Relaxed structures from a DFT study of W((CH3)3CN)2(N(CH3)2)2 adsorbed on Si-terminated tetragonal WSi2(112)

They can include metastable forms and reference structures, such as a clean host or a free molecule. Learned potentials proposed many of the starting structures, and made any amorphous part.

A slab (C12H30N4Si80W33), relaxed in rev-vdW-DF2 with the first 64 atoms held:
159
Lattice="12.8777 0 0 -0.055 12.8776 0 0 0 27.5" pbc="T T F"
Si 3.079 3.092 6
Si 9.518 3.092 6
Si 6.285 6.311 6
Si 12.723 6.311 6
Si 3.051 9.531 6
Si 9.49 9.531 6
Si 6.257 12.75 6
Si 12.696 12.75 6
Si 5.51 2.3 6.67
Si 11.949 2.3 6.67
Si 2.277 5.519 6.67
Si 8.715 5.519 6.67
Si 5.482 8.739 6.67
Si 11.921 8.739 6.67
Si 2.249 11.958 6.67
Si 8.688 11.958 6.67
W 1.479 1.485 7.322
W 7.918 1.485 7.322
W 4.685 4.705 7.322
W 11.123 4.705 7.322
W 1.451 7.924 7.322
W 7.89 7.924 7.322
W 4.657 11.144 7.322
W 11.096 11.144 7.322
Si 3.887 0.671 7.973
Si 10.326 0.671 7.973
Si 0.654 3.89 7.973
Si 7.093 3.89 7.973
Si 3.86 7.109 7.973
Si 10.299 7.109 7.973
Si 0.626 10.329 7.973
Si 7.065 10.329 7.973
Si 3.085 3.098 8.643
Si 9.524 3.098 8.643
Si 6.29 6.317 8.643
Si 12.729 6.317 8.643
Si 3.057 9.537 8.643
Si 9.496 9.537 8.643
Si 6.263 12.756 8.643
Si 12.702 12.756 8.643
W 5.493 2.283 9.294
W 11.932 2.283 9.294
W 2.26 5.503 9.294
W 8.699 5.503 9.294
W 5.465 8.722 9.294
W 11.904 8.722 9.294
W 2.232 11.941 9.294
W 8.671 11.941 9.294
Si 1.462 1.469 9.946
Si 7.901 1.469 9.946
Si 4.668 4.688 9.946
Si 11.107 4.688 9.946
Si 1.435 7.907 9.946
Si 7.874 7.907 9.946
Si 4.64 11.127 9.946
Si 11.079 11.127 9.946
Si 3.893 0.676 10.616
Si 10.332 0.676 10.616
Si 0.66 3.896 10.616
Si 7.099 3.896 10.616
Si 3.866 7.115 10.616
Si 10.304 7.115 10.616
Si 0.632 10.335 10.616
Si 7.071 10.335 10.616
W 3.073 3.089 11.264
W 9.523 3.089 11.271
W 6.294 6.32 11.338
W 12.721 6.305 11.267
W 3.05 9.533 11.274
W 9.49 9.531 11.254
W 6.246 12.75 11.264
W 12.696 12.748 11.268
Si 5.494 2.292 11.876
Si 11.948 2.293 11.884
Si 2.273 5.502 11.88
Si 8.716 5.517 11.853
Si 5.478 8.742 11.854
Si 11.919 8.738 11.88
Si 2.241 11.955 11.885
Si 8.695 11.951 11.867
Si 7.89 7.92 12.716
Si 1.455 1.461 12.764
Si 7.88 1.469 12.755
Si 4.652 4.684 12.759
Si 11.112 4.679 12.752
Si 1.422 7.902 12.764
Si 4.632 11.128 12.755
Si 11.065 11.123 12.768
W 3.915 0.697 13.184
W 10.355 0.7 13.183
W 0.68 3.92 13.186
W 7.121 3.923 13.165
W 3.902 7.137 13.174
W 10.319 7.133 13.177
W 0.658 10.354 13.184
W 7.092 10.353 13.173
Si 3.054 3.103 13.882
Si 9.512 3.08 13.868
Si 12.679 6.313 13.883
Si 3.047 9.525 13.876
Si 9.442 9.519 13.865
Si 6.212 12.746 13.88
Si 12.691 12.744 13.879
Si 6.251 6.271 14.036
Si 8.608 12.128 14.347
Si 12.008 2.338 14.408
Si 5.48 2.43 14.374
Si 8.794 5.507 14.406
Si 2.211 5.698 14.377
Si 5.503 8.809 14.41
Si 11.859 8.882 14.381
Si 2.282 12.019 14.409
H 6.905 4.139 16.346
N 8.573 5.47 16.293
N 5.527 8.605 16.3
H 8.496 3.344 16.427
H 4.123 7 16.377
H 10.47 6.396 16.529
H 3.404 8.626 16.497
H 6.553 10.452 16.515
H 9.972 10.648 16.473
H 10.474 4.616 16.711
W 7.259 7.233 16.658
H 4.78 10.553 16.725
C 7.916 4.221 16.762
C 4.263 8.002 16.801
C 9.915 5.542 16.934
C 5.677 9.945 16.936
N 8.498 8.43 17.081
H 11.175 8.506 17.138
H 8.461 11.133 17.287
C 9.441 10.658 17.435
H 7.871 4.23 17.857
H 4.3 7.944 17.895
H 9.801 5.645 18.024
C 9.298 9.235 17.996
H 5.79 9.829 18.025
N 6.566 6.562 18.133
C 10.705 8.623 18.127
H 10.019 11.277 18.139
H 5.427 4.181 18.623
H 4.178 5.446 18.645
H 10.672 7.647 18.629
H 11.334 9.3 18.723
C 5.027 5.025 19.202
H 7.648 9.758 19.325
C 6.111 6.095 19.427
C 8.639 9.287 19.381
H 7.688 4.596 19.734
H 4.639 7.69 19.771
H 8.526 8.275 19.79
H 9.262 9.875 20.072
H 4.658 4.645 20.166
C 7.29 5.496 20.219
C 5.531 7.264 20.248
H 8.104 6.226 20.323
H 6.275 8.061 20.376
H 6.947 5.212 21.226
H 5.237 6.898 21.242

A slab (C12H30N4Si80W33), relaxed in rev-vdW-DF2 with the first 64 atoms held:
159
Lattice="12.8777 0 0 -0.055 12.8776 0 0 0 27.5" pbc="T T F"
Si 3.079 3.092 6
Si 9.518 3.092 6
Si 6.285 6.311 6
Si 12.723 6.311 6
Si 3.051 9.531 6
Si 9.49 9.531 6
Si 6.257 12.75 6
Si 12.696 12.75 6
Si 5.51 2.3 6.67
Si 11.949 2.3 6.67
Si 2.277 5.519 6.67
Si 8.715 5.519 6.67
Si 5.482 8.739 6.67
Si 11.921 8.739 6.67
Si 2.249 11.958 6.67
Si 8.688 11.958 6.67
W 1.479 1.485 7.322
W 7.918 1.485 7.322
W 4.685 4.705 7.322
W 11.123 4.705 7.322
W 1.451 7.924 7.322
W 7.89 7.924 7.322
W 4.657 11.144 7.322
W 11.096 11.144 7.322
Si 3.887 0.671 7.973
Si 10.326 0.671 7.973
Si 0.654 3.89 7.973
Si 7.093 3.89 7.973
Si 3.86 7.109 7.973
Si 10.299 7.109 7.973
Si 0.626 10.329 7.973
Si 7.065 10.329 7.973
Si 3.085 3.098 8.643
Si 9.524 3.098 8.643
Si 6.29 6.317 8.643
Si 12.729 6.317 8.643
Si 3.057 9.537 8.643
Si 9.496 9.537 8.643
Si 6.263 12.756 8.643
Si 12.702 12.756 8.643
W 5.493 2.283 9.294
W 11.932 2.283 9.294
W 2.26 5.503 9.294
W 8.699 5.503 9.294
W 5.465 8.722 9.294
W 11.904 8.722 9.294
W 2.232 11.941 9.294
W 8.671 11.941 9.294
Si 1.462 1.469 9.946
Si 7.901 1.469 9.946
Si 4.668 4.688 9.946
Si 11.107 4.688 9.946
Si 1.435 7.907 9.946
Si 7.874 7.907 9.946
Si 4.64 11.127 9.946
Si 11.079 11.127 9.946
Si 3.893 0.676 10.616
Si 10.332 0.676 10.616
Si 0.66 3.896 10.616
Si 7.099 3.896 10.616
Si 3.866 7.115 10.616
Si 10.304 7.115 10.616
Si 0.632 10.335 10.616
Si 7.071 10.335 10.616
W 3.088 3.101 11.338
W 9.516 3.085 11.267
W 6.284 6.311 11.253
W 12.722 6.314 11.274
W 3.041 9.53 11.264
W 9.49 9.529 11.268
W 6.262 12.747 11.271
W 12.69 12.747 11.264
Si 5.51 2.297 11.853
Si 11.945 2.283 11.88
Si 2.272 5.523 11.854
Si 8.713 5.519 11.882
Si 5.489 8.731 11.867
Si 11.913 8.736 11.885
Si 2.233 11.95 11.876
Si 8.688 11.95 11.883
Si 4.684 4.701 12.716
Si 1.447 1.465 12.758
Si 7.906 1.46 12.752
Si 11.094 4.684 12.764
Si 1.425 7.909 12.756
Si 7.86 7.903 12.769
Si 4.619 11.127 12.755
Si 11.071 11.12 12.764
W 3.916 0.704 13.166
W 10.353 0.701 13.186
W 0.696 3.917 13.173
W 7.113 3.913 13.177
W 3.886 7.134 13.173
W 10.33 7.134 13.184
W 0.655 10.355 13.184
W 7.095 10.359 13.183
Si 9.473 3.094 13.883
Si 6.236 6.3 13.864
Si 12.718 6.306 13.876
Si 3.006 9.527 13.88
Si 9.483 9.526 13.879
Si 6.25 12.74 13.867
Si 12.67 12.761 13.882
Si 3.044 3.052 14.035
Si 5.399 8.912 14.345
Si 5.584 2.294 14.406
Si 11.881 2.481 14.377
Si 2.291 5.593 14.41
Si 8.652 5.664 14.384
Si 11.942 8.81 14.409
Si 8.735 12.008 14.408
Si 2.215 12.092 14.374
H 3.709 0.918 16.349
N 5.37 2.258 16.293
N 2.315 5.386 16.301
H 5.306 0.132 16.43
H 0.917 3.775 16.379
H 7.262 3.194 16.525
H 0.192 5.399 16.495
H 3.337 7.234 16.523
H 6.793 7.409 16.464
H 7.278 1.414 16.701
W 4.049 4.018 16.659
H 1.561 7.333 16.719
C 4.72 1.006 16.764
C 1.052 4.778 16.802
C 6.714 2.336 16.929
C 2.458 6.726 16.937
N 5.28 5.22 17.089
H 7.96 5.272 17.192
H 5.273 7.927 17.242
C 6.245 7.444 17.417
H 4.676 1.015 17.859
H 1.09 4.722 17.896
H 6.604 2.434 18.019
C 6.075 6.033 18.002
H 2.562 6.611 18.026
N 3.359 3.337 18.13
H 6.818 8.069 18.118
C 7.47 5.405 18.169
H 1.027 2.123 18.649
H 2.324 0.907 18.659
H 7.413 4.435 18.68
H 8.095 6.08 18.773
C 1.888 1.746 19.218
H 4.408 6.605 19.291
C 2.927 2.863 19.43
C 5.392 6.123 19.374
H 4.583 1.451 19.735
H 1.371 4.374 19.773
H 5.259 5.121 19.803
H 6.011 6.718 20.062
H 1.529 1.369 20.188
C 4.133 2.324 20.224
C 2.297 4.014 20.238
H 4.906 3.097 20.336
H 2.995 4.856 20.332
H 3.803 2.015 21.227
H 2.046 3.654 21.247

A slab (C12H30N4Si80W33), relaxed in rev-vdW-DF2 with the first 64 atoms held:
159
Lattice="12.8777 0 0 -0.055 12.8776 0 0 0 27.5" pbc="T T F"
Si 3.079 3.092 6
Si 9.518 3.092 6
Si 6.285 6.311 6
Si 12.723 6.311 6
Si 3.051 9.531 6
Si 9.49 9.531 6
Si 6.257 12.75 6
Si 12.696 12.75 6
Si 5.51 2.3 6.67
Si 11.949 2.3 6.67
Si 2.277 5.519 6.67
Si 8.715 5.519 6.67
Si 5.482 8.739 6.67
Si 11.921 8.739 6.67
Si 2.249 11.958 6.67
Si 8.688 11.958 6.67
W 1.479 1.485 7.322
W 7.918 1.485 7.322
W 4.685 4.705 7.322
W 11.123 4.705 7.322
W 1.451 7.924 7.322
W 7.89 7.924 7.322
W 4.657 11.144 7.322
W 11.096 11.144 7.322
Si 3.887 0.671 7.973
Si 10.326 0.671 7.973
Si 0.654 3.89 7.973
Si 7.093 3.89 7.973
Si 3.86 7.109 7.973
Si 10.299 7.109 7.973
Si 0.626 10.329 7.973
Si 7.065 10.329 7.973
Si 3.085 3.098 8.643
Si 9.524 3.098 8.643
Si 6.29 6.317 8.643
Si 12.729 6.317 8.643
Si 3.057 9.537 8.643
Si 9.496 9.537 8.643
Si 6.263 12.756 8.643
Si 12.702 12.756 8.643
W 5.493 2.283 9.294
W 11.932 2.283 9.294
W 2.26 5.503 9.294
W 8.699 5.503 9.294
W 5.465 8.722 9.294
W 11.904 8.722 9.294
W 2.232 11.941 9.294
W 8.671 11.941 9.294
Si 1.462 1.469 9.946
Si 7.901 1.469 9.946
Si 4.668 4.688 9.946
Si 11.107 4.688 9.946
Si 1.435 7.907 9.946
Si 7.874 7.907 9.946
Si 4.64 11.127 9.946
Si 11.079 11.127 9.946
Si 3.893 0.676 10.616
Si 10.332 0.676 10.616
Si 0.66 3.896 10.616
Si 7.099 3.896 10.616
Si 3.866 7.115 10.616
Si 10.304 7.115 10.616
Si 0.632 10.335 10.616
Si 7.071 10.335 10.616
W 3.077 3.092 11.265
W 9.518 3.093 11.273
W 6.285 6.308 11.251
W 12.711 6.312 11.275
W 3.056 9.524 11.258
W 9.489 9.523 11.285
W 6.255 12.751 11.264
W 12.691 12.753 11.259
Si 11.928 8.725 11.845
Si 5.505 2.29 11.88
Si 11.944 2.291 11.889
Si 2.27 5.516 11.876
Si 8.706 5.526 11.857
Si 5.479 8.736 11.882
Si 2.254 11.964 11.877
Si 8.682 11.951 11.894
Si 11.111 4.678 12.749
Si 11.074 11.139 12.749
Si 1.458 1.457 12.765
Si 7.884 1.463 12.763
Si 4.646 4.681 12.759
Si 1.416 7.912 12.786
Si 7.867 7.891 12.78
Si 4.636 11.112 12.769
W 3.92 0.701 13.191
W 10.358 0.696 13.191
W 0.676 3.918 13.174
W 7.112 3.915 13.165
W 3.888 7.141 13.179
W 0.662 10.369 13.158
W 7.097 10.355 13.184
W 10.323 7.13 13.276
Si 6.28 6.289 13.823
Si 3.045 3.097 13.881
Si 9.514 3.069 13.863
Si 12.697 6.303 13.892
Si 3.048 9.512 13.868
Si 9.452 9.533 13.897
Si 12.697 12.732 13.872
Si 6.229 12.754 13.876
Si 12.061 2.289 14.419
Si 5.471 2.461 14.393
Si 8.852 5.449 14.415
Si 2.235 5.662 14.374
Si 5.578 8.734 14.404
Si 11.832 8.954 14.359
Si 2.334 11.949 14.383
Si 8.619 12.125 14.423
H 0.785 7.652 16.197
N 11.86 8.791 16.223
N 8.754 5.554 16.282
H 7.245 7.06 16.321
H 6.637 5.372 16.432
H 1.008 9.408 16.436
H 12.076 10.905 16.363
W 10.425 7.08 16.496
H 9.911 3.806 16.634
H 10.399 10.31 16.58
H 8.135 3.56 16.68
C 7.439 6.066 16.741
C 0.373 8.541 16.69
H 1.002 4.639 16.818
C 11.453 10.103 16.799
C 8.959 4.245 16.948
N 11.585 5.961 17.235
H 11.873 3.292 17.573
H 1.426 6.176 17.621
H 7.654 9.871 17.554
N 9.496 7.97 17.72
C 0.963 5.192 17.768
H 7.447 6.132 17.835
H 0.368 8.398 17.781
H 11.613 10.078 17.883
H 8.964 4.394 18.039
H 6.763 8.409 18.028
C 12.386 5.306 18.258
C 7.471 9.17 18.381
C 11.87 3.875 18.505
H 1.559 4.642 18.512
H 10.859 3.879 18.93
C 8.797 8.543 18.856
H 9.736 10.527 18.862
H 12.541 3.378 19.222
H 6.997 9.719 19.209
H 12.679 7.13 19.43
H 7.964 6.623 19.549
C 9.646 9.651 19.514
C 12.322 6.1 19.571
H 10.65 9.278 19.767
H 11.289 6.139 19.944
C 8.541 7.472 19.935
H 0.073 5.618 20.335
H 9.491 7.091 20.332
H 9.152 9.97 20.444
H 7.973 7.917 20.765
